Relaxed structures from a DFT study of Nb on Ru's site at the top of the slip by [001] on (110) in RuAl (Pm-3m)

They can include metastable forms and reference structures, such as a clean host or a free molecule. Learned potentials proposed many of the starting structures, and made any amorphous part.

A guest at one site (Al60NbRu59, net moment 2.9 μB), relaxed in r2SCAN with the slip held:
120
Lattice="0 8.4377 0 -8.9495 0 0 -1.4916 0 21.4073" pbc="T T T"
Al -4.475 0.001 1.014
Al -1.489 0 1.017
Ru -8.948 2.109 1.041
Ru -5.969 2.109 1.037
Ru -2.981 2.109 1.036
Al -7.462 4.22 1.017
Al -4.475 4.218 1.014
Al -1.489 4.219 1.017
Ru -8.95 6.328 1.032
Ru -5.964 6.328 1.033
Ru -2.985 6.328 1.033
Al -7.462 8.437 1.017
Ru -5.966 0 3.114
Ru -2.982 -0.001 3.115
Al -4.475 2.109 3.135
Al -1.492 2.109 3.15
Ru -8.949 4.22 3.123
Ru -5.966 4.219 3.114
Ru -2.982 4.219 3.115
Al -7.458 6.328 3.145
Al -4.475 6.328 3.149
Al -1.493 6.328 3.145
Ru -8.949 8.437 3.123
Al -7.459 2.109 3.151
Al -7.457 0.001 5.226
Al -1.491 0.001 5.226
Ru -5.952 2.109 5.242
Ru -2.999 2.109 5.243
Al -7.457 4.218 5.226
Al -4.475 4.227 5.216
Al -1.491 4.218 5.226
Al -4.475 8.43 5.216
Ru -8.95 2.109 5.255
Ru -8.95 6.328 5.253
Ru -5.973 6.328 5.251
Ru -2.977 6.328 5.252
Ru -5.958 0.003 7.326
Ru -2.99 0.001 7.325
Al -7.425 2.109 7.307
Al -1.527 2.109 7.309
Ru -5.958 4.216 7.326
Ru -2.99 4.218 7.325
Ru -8.949 0.028 7.374
Al -4.475 2.109 7.396
Ru -8.949 4.191 7.374
Al -7.46 6.328 7.371
Al -4.477 6.328 7.351
Al -1.489 6.328 7.372
Al -4.474 0.059 9.304
Al -4.474 4.159 9.304
Al -7.388 4.338 9.301
Al -1.562 4.338 9.301
Al -7.388 8.319 9.301
Al -1.562 8.319 9.301
Ru -6.122 2.109 9.597
Ru -2.83 2.109 9.601
Ru -8.948 6.328 9.607
Ru -5.88 6.328 9.618
Ru -3.07 6.328 9.615
Nb -8.95 2.109 9.683
Ru -4.473 4.237 11.748
Ru -4.473 8.42 11.748
Ru -7.443 0.03 11.75
Ru -1.506 0.029 11.751
Ru -7.443 4.189 11.75
Ru -1.506 4.19 11.751
Al -5.955 2.109 12.05
Al -2.992 2.109 12.053
Al -8.95 6.328 12.055
Al -5.984 6.328 12.063
Al -2.968 6.328 12.062
Al -8.952 2.109 12.228
Ru -4.476 2.109 14.035
Al -8.949 4.225 13.968
Al -5.958 4.227 13.971
Al -2.991 4.227 13.972
Ru -7.464 6.328 14.036
Ru -4.476 6.328 14.024
Ru -1.487 6.328 14.034
Al -8.949 8.431 13.968
Al -5.958 8.429 13.971
Al -2.991 8.429 13.972
Ru -7.426 2.109 14.078
Ru -1.523 2.109 14.081
Ru -7.457 0 16.096
Ru -1.492 0.002 16.094
Ru -7.457 4.219 16.096
Ru -4.475 4.22 16.098
Ru -1.492 4.217 16.094
Al -8.952 6.328 16.144
Al -5.961 6.328 16.134
Al -2.987 6.328 16.136
Ru -4.475 8.436 16.098
Al -8.948 2.109 16.157
Al -5.952 2.109 16.166
Al -2.999 2.109 16.166
Al -8.95 -0.001 18.204
Al -5.966 0 18.206
Ru -1.492 2.109 18.25
Al -8.95 4.219 18.204
Al -5.966 4.219 18.206
Al -2.982 4.221 18.204
Ru -7.457 6.328 18.238
Ru -4.476 6.328 18.239
Ru -1.493 6.328 18.238
Al -2.982 8.436 18.204
Ru -7.459 2.109 18.251
Ru -4.474 2.109 18.258
Ru -7.459 -0.001 20.32
Ru -4.474 0 20.321
Al -8.952 2.109 20.347
Ru -7.459 4.22 20.32
Ru -4.474 4.219 20.321
Ru -1.492 4.221 20.32
Al -8.949 6.328 20.339
Al -5.966 6.328 20.339
Al -2.983 6.328 20.34
Ru -1.492 8.436 20.32
Al -5.969 2.109 20.35
Al -2.978 2.109 20.351

A guest at one site (Al60NbRu59, net moment 4.2 μB), relaxed in r2SCAN with the slip held:
120
Lattice="0 8.4377 0 -8.9495 0 0 -1.4916 0 21.4073" pbc="T T T"
Al -4.476 0 0.92
Al -7.475 0 0.997
Al -1.475 0 0.996
Ru -8.949 2.115 1.04
Ru -5.966 2.109 1.028
Ru -2.983 2.11 1.028
Al -7.465 4.219 1.021
Al -4.475 4.219 1.03
Al -1.485 4.219 1.021
Ru -8.949 6.322 1.04
Ru -5.966 6.328 1.028
Ru -2.983 6.328 1.028
Ru -5.904 0 3.026
Ru -3.048 0 3.025
Ru -8.95 0 3.119
Ru -5.993 4.219 3.117
Ru -2.954 4.219 3.118
Al -7.455 2.105 3.155
Al -1.494 2.105 3.155
Al -4.475 2.153 3.158
Ru -8.95 4.219 3.159
Al -7.455 6.333 3.155
Al -4.475 6.285 3.158
Al -1.494 6.333 3.155
Al -7.268 0 5.018
Al -1.682 0 5.014
Al -4.475 0 5.211
Al -4.476 4.219 5.205
Ru -5.966 2.121 5.269
Ru -2.983 2.121 5.268
Al -7.46 4.219 5.25
Al -1.488 4.219 5.252
Ru -5.966 6.316 5.269
Ru -2.983 6.317 5.268
Ru -8.949 1.95 5.419
Ru -8.949 6.488 5.419
Nb -8.954 0 7.087
Ru -6.045 0 7.336
Ru -2.897 0 7.335
Al -4.476 2.085 7.39
Ru -8.948 4.219 7.351
Ru -5.929 4.219 7.357
Ru -3.021 4.219 7.356
Al -4.476 6.352 7.39
Al -7.358 2.213 7.453
Al -1.592 2.216 7.451
Al -7.358 6.225 7.453
Al -1.592 6.222 7.451
Al -4.473 0 9.281
Al -7.454 4.219 9.34
Al -4.475 4.219 9.336
Al -1.494 4.219 9.338
Al -7.42 0 9.368
Al -1.529 0 9.372
Ru -8.952 2.068 9.582
Ru -5.943 2.109 9.639
Ru -3.006 2.109 9.634
Ru -5.943 6.329 9.639
Ru -3.006 6.328 9.634
Ru -8.952 6.369 9.582
Ru -4.474 0 11.737
Ru -7.463 0 11.785
Ru -1.485 0 11.787
Ru -7.437 4.219 11.779
Ru -4.478 4.219 11.764
Ru -1.509 4.219 11.777
Al -8.948 2.123 12.044
Al -8.948 6.314 12.044
Al -5.963 2.105 12.075
Al -2.989 2.107 12.073
Al -5.963 6.332 12.075
Al -2.989 6.331 12.073
Al -8.948 0 13.988
Al -5.964 0 13.982
Al -2.986 0 13.98
Ru -7.461 2.11 14.029
Ru -4.475 2.109 14.037
Ru -1.489 2.111 14.028
Al -8.947 4.219 13.978
Al -5.964 4.219 13.991
Al -2.986 4.219 13.988
Ru -7.461 6.327 14.029
Ru -4.475 6.329 14.037
Ru -1.489 6.327 14.028
Ru -7.458 0 16.094
Ru -4.474 0 16.093
Ru -1.492 0 16.092
Al -8.949 2.109 16.135
Al -5.97 2.109 16.139
Al -2.98 2.11 16.137
Ru -7.46 4.219 16.098
Ru -4.475 4.219 16.1
Ru -1.489 4.219 16.094
Al -8.949 6.329 16.135
Al -5.97 6.328 16.139
Al -2.98 6.328 16.137
Al -8.955 0 18.189
Al -5.966 0 18.192
Al -2.978 0 18.189
Ru -7.46 2.11 18.24
Ru -4.473 2.111 18.239
Ru -1.491 2.112 18.237
Al -8.95 4.219 18.204
Al -5.967 4.219 18.204
Al -2.982 4.219 18.202
Ru -7.46 6.327 18.24
Ru -4.473 6.327 18.239
Ru -1.491 6.326 18.237
Ru -7.469 0 20.292
Ru -4.464 0 20.293
Ru -1.492 0 20.304
Al -8.956 2.111 20.343
Al -5.966 2.11 20.336
Al -2.977 2.111 20.343
Ru -7.457 4.219 20.32
Ru -4.476 4.219 20.32
Ru -1.492 4.219 20.315
Al -8.956 6.326 20.343
Al -5.966 6.328 20.336
Al -2.977 6.327 20.343

A guest at one site (Al60NbRu59, net moment 4.7 μB), relaxed in r2SCAN with the slip held:
120
Lattice="0 8.4377 0 -8.9495 0 0 -1.4916 0 21.4073" pbc="T T T"
Al -7.467 0.002 1.031
Al -1.483 0.001 1.03
Ru -8.95 2.109 1.004
Ru -5.93 2.109 0.979
Ru -3.02 2.109 0.977
Al -7.467 4.217 1.031
Al -4.475 4.24 1.009
Al -1.483 4.218 1.03
Ru -5.98 6.328 1.02
Ru -2.969 6.328 1.02
Al -4.475 8.417 1.009
Ru -8.948 6.328 1.053
Al -7.374 2.109 2.999
Al -1.577 2.109 2.994
Ru -5.956 0 3.113
Ru -2.993 0.001 3.114
Ru -5.956 4.219 3.113
Ru -2.993 4.218 3.114
Al -4.475 6.328 3.099
Ru -8.949 0.079 3.218
Al -4.475 2.109 3.164
Ru -8.949 4.14 3.218
Al -7.456 6.328 3.151
Al -1.493 6.328 3.15
Al -4.475 0.079 5.225
Al -4.475 4.14 5.225
Al -7.352 4.37 5.219
Al -1.597 4.375 5.219
Al -7.352 8.287 5.219
Al -1.597 8.282 5.219
Nb -8.959 2.109 5.322
Ru -6.146 2.109 5.267
Ru -2.795 2.109 5.266
Ru -8.948 6.328 5.275
Ru -5.877 6.328 5.267
Ru -3.074 6.328 5.267
Ru -8.949 0.115 7.246
Ru -8.949 4.104 7.246
Al -4.475 2.109 7.361
Ru -5.96 4.221 7.351
Ru -2.988 4.222 7.351
Al -7.465 6.328 7.378
Al -4.476 6.328 7.443
Al -1.485 6.328 7.377
Ru -5.96 8.435 7.351
Ru -2.988 8.434 7.351
Al -7.336 2.109 7.579
Al -1.616 2.109 7.582
Al -7.47 4.221 9.306
Al -4.474 4.245 9.324
Al -1.479 4.221 9.307
Al -7.47 8.435 9.306
Al -4.474 8.412 9.324
Al -1.479 8.435 9.307
Ru -8.952 2.109 9.629
Ru -8.949 6.328 9.61
Ru -5.999 6.328 9.614
Ru -2.951 6.328 9.614
Ru -5.909 2.109 9.662
Ru -3.041 2.109 9.658
Ru -4.476 0.008 11.763
Ru -1.49 0 11.753
Ru -7.457 4.22 11.753
Ru -4.476 4.211 11.763
Ru -1.49 4.219 11.753
Ru -7.457 8.437 11.753
Al -8.949 2.109 12.066
Al -5.974 2.109 12.085
Al -2.978 2.109 12.083
Al -8.95 6.328 12.054
Al -5.961 6.328 12.057
Al -2.989 6.328 12.057
Al -5.967 0 13.983
Al -2.982 -0.001 13.981
Ru -7.463 2.109 14.034
Ru -4.475 2.109 14.037
Ru -1.488 2.109 14.032
Al -8.948 4.222 13.978
Al -5.967 4.219 13.983
Al -2.982 4.22 13.981
Ru -7.458 6.328 14.022
Ru -4.476 6.328 14.028
Ru -1.493 6.328 14.021
Al -8.948 8.434 13.978
Ru -4.474 -0.001 16.096
Al -8.953 2.109 16.133
Al -5.969 2.109 16.133
Al -2.978 2.109 16.131
Ru -7.459 4.221 16.096
Ru -4.474 4.22 16.096
Ru -1.49 4.222 16.092
Al -8.95 6.328 16.129
Al -5.967 6.328 16.136
Al -2.982 6.328 16.132
Ru -7.459 8.436 16.096
Ru -1.49 8.435 16.092
Al -5.966 0 18.201
Al -2.977 0 18.202
Ru -7.464 2.109 18.223
Ru -4.47 2.109 18.222
Ru -1.491 2.109 18.228
Al -8.955 4.22 18.202
Al -5.966 4.219 18.201
Al -2.977 4.219 18.202
Ru -7.46 6.328 18.237
Ru -4.473 6.328 18.238
Ru -1.492 6.328 18.231
Al -8.955 8.437 18.202
Al -8.954 2.109 20.323
Al -5.966 2.109 20.285
Al -2.979 2.109 20.322
Ru -7.462 4.22 20.313
Ru -4.471 4.222 20.312
Ru -1.492 4.223 20.321
Al -8.96 6.328 20.342
Al -5.967 6.328 20.339
Al -2.971 6.328 20.343
Ru -7.462 8.436 20.313
Ru -4.471 8.435 20.312
Ru -1.492 8.434 20.321

A guest at one site (Al60NbRu59, net moment 4.9 μB), relaxed in r2SCAN with the slip held:
120
Lattice="0 8.4377 0 -8.9495 0 0 -1.4916 0 21.4073" pbc="T T T"
Al -7.34 0 0.838
Al -1.611 0 0.84
Al -4.475 0 1.024
Ru -5.958 2.112 1.032
Ru -2.991 2.112 1.032
Al -7.465 4.219 1.027
Al -4.475 4.219 0.956
Al -1.486 4.219 1.026
Ru -5.958 6.326 1.032
Ru -2.991 6.326 1.032
Ru -8.949 1.99 1.148
Ru -8.949 6.447 1.148
Nb -8.947 0 3.071
Ru -6.143 0 3.122
Ru -2.808 0 3.124
Ru -8.95 4.219 3.128
Ru -5.874 4.219 3.121
Ru -3.075 4.219 3.121
Al -4.475 2.032 3.162
Al -7.353 2.259 3.17
Al -1.597 2.258 3.17
Al -7.353 6.178 3.17
Al -1.597 6.18 3.17
Al -4.475 6.406 3.162
Al -4.474 0 5.223
Ru -8.95 2.033 5.183
Al -7.45 4.219 5.231
Al -1.498 4.219 5.23
Ru -8.95 6.405 5.183
Ru -5.956 2.108 5.282
Ru -2.994 2.109 5.281
Al -4.475 4.219 5.28
Ru -5.956 6.33 5.282
Ru -2.994 6.329 5.281
Al -7.375 0 5.376
Al -1.573 0 5.376
Ru -8.949 4.219 7.32
Ru -8.949 0 7.372
Ru -5.942 0 7.394
Ru -3.007 0 7.394
Al -7.462 2.109 7.377
Al -4.475 2.12 7.404
Al -1.488 2.109 7.376
Ru -5.973 4.219 7.357
Ru -2.976 4.219 7.356
Al -7.462 6.328 7.377
Al -4.475 6.318 7.404
Al -1.488 6.329 7.376
Al -7.458 0 9.329
Al -1.49 0 9.328
Al -7.468 4.219 9.304
Al -4.473 4.219 9.316
Al -1.483 4.219 9.303
Al -4.475 0 9.361
Ru -8.95 2.116 9.611
Ru -5.973 2.116 9.628
Ru -2.977 2.114 9.626
Ru -8.95 6.322 9.611
Ru -5.973 6.322 9.628
Ru -2.977 6.324 9.626
Ru -7.455 4.219 11.746
Ru -1.489 4.219 11.743
Ru -7.46 0 11.76
Ru -4.474 0 11.78
Ru -1.492 0 11.759
Ru -4.478 4.219 11.754
Al -8.949 2.111 12.055
Al -5.967 2.11 12.065
Al -2.984 2.112 12.063
Al -8.949 6.327 12.055
Al -5.967 6.328 12.065
Al -2.984 6.325 12.063
Al -8.952 0 13.965
Al -5.97 0 13.972
Al -2.976 0 13.969
Ru -7.46 2.112 14.027
Ru -4.475 2.111 14.03
Ru -1.49 2.113 14.023
Al -8.949 4.219 13.967
Al -5.967 4.219 13.974
Al -2.982 4.219 13.968
Ru -7.46 6.326 14.027
Ru -4.475 6.327 14.03
Ru -1.49 6.325 14.023
Ru -7.465 0 16.074
Ru -4.469 0 16.073
Ru -1.49 0 16.078
Al -8.955 2.111 16.135
Al -5.967 2.11 16.134
Al -2.977 2.109 16.135
Ru -7.458 4.219 16.09
Ru -4.473 4.219 16.091
Ru -1.492 4.219 16.082
Al -8.955 6.327 16.135
Al -5.967 6.328 16.134
Al -2.977 6.328 16.135
Al -5.965 0 18.131
Al -8.961 0 18.18
Al -2.973 0 18.178
Ru -7.461 2.11 18.234
Ru -4.472 2.111 18.234
Ru -1.492 2.114 18.237
Al -8.962 4.219 18.199
Al -5.966 4.219 18.202
Al -2.969 4.219 18.201
Ru -7.461 6.327 18.234
Ru -4.472 6.326 18.234
Ru -1.492 6.324 18.237
Ru -7.413 0 20.245
Ru -4.52 0 20.245
Ru -1.493 0 20.293
Al -5.966 2.138 20.337
Ru -7.48 4.219 20.302
Ru -4.454 4.219 20.302
Ru -1.491 4.219 20.345
Al -5.966 6.3 20.337
Al -8.958 2.108 20.35
Al -2.974 2.11 20.351
Al -8.958 6.329 20.35
Al -2.974 6.328 20.351

A guest at one site (Al60NbRu59, net moment 4.6 μB), relaxed in r2SCAN with the slip held:
120
Lattice="0 8.4377 0 -8.9495 0 0 -1.4916 0 21.4073" pbc="T T T"
Al -4.475 0.071 1.015
Ru -6.127 2.109 1.039
Ru -2.816 2.109 1.039
Al -4.475 4.148 1.015
Al -7.356 4.363 1.004
Al -1.594 4.366 1.004
Ru -8.949 6.328 1.042
Ru -5.882 6.328 1.038
Ru -3.069 6.328 1.037
Al -7.356 8.293 1.004
Al -1.594 8.29 1.004
Nb -8.954 2.109 1.118
Ru -8.95 0.128 3.014
Ru -8.95 4.091 3.014
Ru -5.96 4.224 3.13
Ru -2.989 4.225 3.13
Al -1.485 6.328 3.15
Ru -5.96 8.432 3.13
Ru -2.989 8.432 3.13
Al -4.474 2.109 3.152
Al -7.465 6.328 3.15
Al -4.475 6.328 3.214
Al -7.326 2.109 3.34
Al -1.623 2.109 3.343
Al -7.46 0.003 5.226
Al -1.489 0.003 5.226
Al -7.46 4.216 5.226
Al -1.489 4.216 5.226
Al -4.475 4.252 5.234
Ru -8.95 6.328 5.247
Al -4.475 8.405 5.234
Ru -8.949 2.109 5.291
Ru -5.914 2.109 5.343
Ru -3.035 2.109 5.344
Ru -5.989 6.328 5.285
Ru -2.962 6.328 5.284
Ru -2.982 0 7.348
Ru -8.949 4.226 7.341
Ru -5.967 4.22 7.348
Ru -2.982 4.219 7.348
Ru -8.949 8.43 7.341
Ru -5.967 8.436 7.348
Al -7.467 2.109 7.403
Al -1.482 2.109 7.404
Al -7.465 6.328 7.389
Al -4.475 6.328 7.388
Al -1.486 6.328 7.389
Al -4.476 2.109 7.468
Al -7.461 4.222 9.308
Al -4.475 4.221 9.315
Al -1.488 4.221 9.307
Al -7.461 8.435 9.308
Al -4.475 8.435 9.315
Al -1.488 8.436 9.307
Ru -8.948 2.109 9.615
Ru -5.979 2.109 9.627
Ru -2.971 2.109 9.628
Ru -8.951 6.328 9.616
Ru -5.969 6.328 9.618
Ru -2.982 6.328 9.616
Ru -7.458 0 11.748
Ru -7.458 4.219 11.748
Ru -1.492 4.22 11.746
Ru -1.492 8.436 11.746
Ru -4.474 0 11.753
Ru -4.474 4.219 11.753
Al -8.953 2.109 12.051
Al -5.966 2.109 12.058
Al -2.981 2.109 12.057
Al -8.948 6.328 12.054
Al -5.967 6.328 12.056
Al -2.984 6.328 12.054
Al -8.952 0 13.969
Al -5.967 0 13.97
Al -2.979 0 13.971
Ru -7.463 2.109 14.013
Ru -4.471 2.109 14.014
Ru -1.491 2.109 14.016
Al -8.952 4.219 13.969
Al -5.967 4.218 13.97
Al -2.979 4.219 13.971
Ru -7.458 6.328 14.022
Ru -4.475 6.328 14.022
Ru -1.492 6.328 14.015
Al -8.953 2.109 16.118
Al -5.967 2.109 16.086
Al -2.98 2.109 16.118
Ru -7.461 4.221 16.084
Ru -4.472 4.221 16.084
Ru -1.491 4.222 16.087
Al -8.959 6.328 16.13
Al -5.967 6.328 16.132
Al -2.974 6.328 16.131
Ru -7.461 8.436 16.084
Ru -4.472 8.435 16.084
Ru -1.491 8.435 16.087
Al -8.959 0.002 18.207
Al -2.973 0.001 18.208
Ru -7.423 2.109 18.188
Ru -4.51 2.109 18.186
Ru -1.492 2.109 18.206
Al -8.959 4.217 18.207
Al -5.966 4.24 18.189
Al -2.973 4.218 18.208
Ru -7.475 6.328 18.22
Ru -4.46 6.328 18.22
Ru -1.492 6.328 18.244
Al -5.966 8.416 18.189
Al -8.878 2.109 20.202
Al -3.055 2.109 20.199
Ru -7.449 0 20.305
Ru -4.484 0.001 20.305
Ru -7.449 4.219 20.305
Ru -4.484 4.218 20.305
Al -8.953 6.328 20.338
Al -5.966 6.328 20.288
Al -2.98 6.328 20.337
Ru -1.492 0.073 20.4
Al -5.965 2.109 20.355
Ru -1.492 4.145 20.4
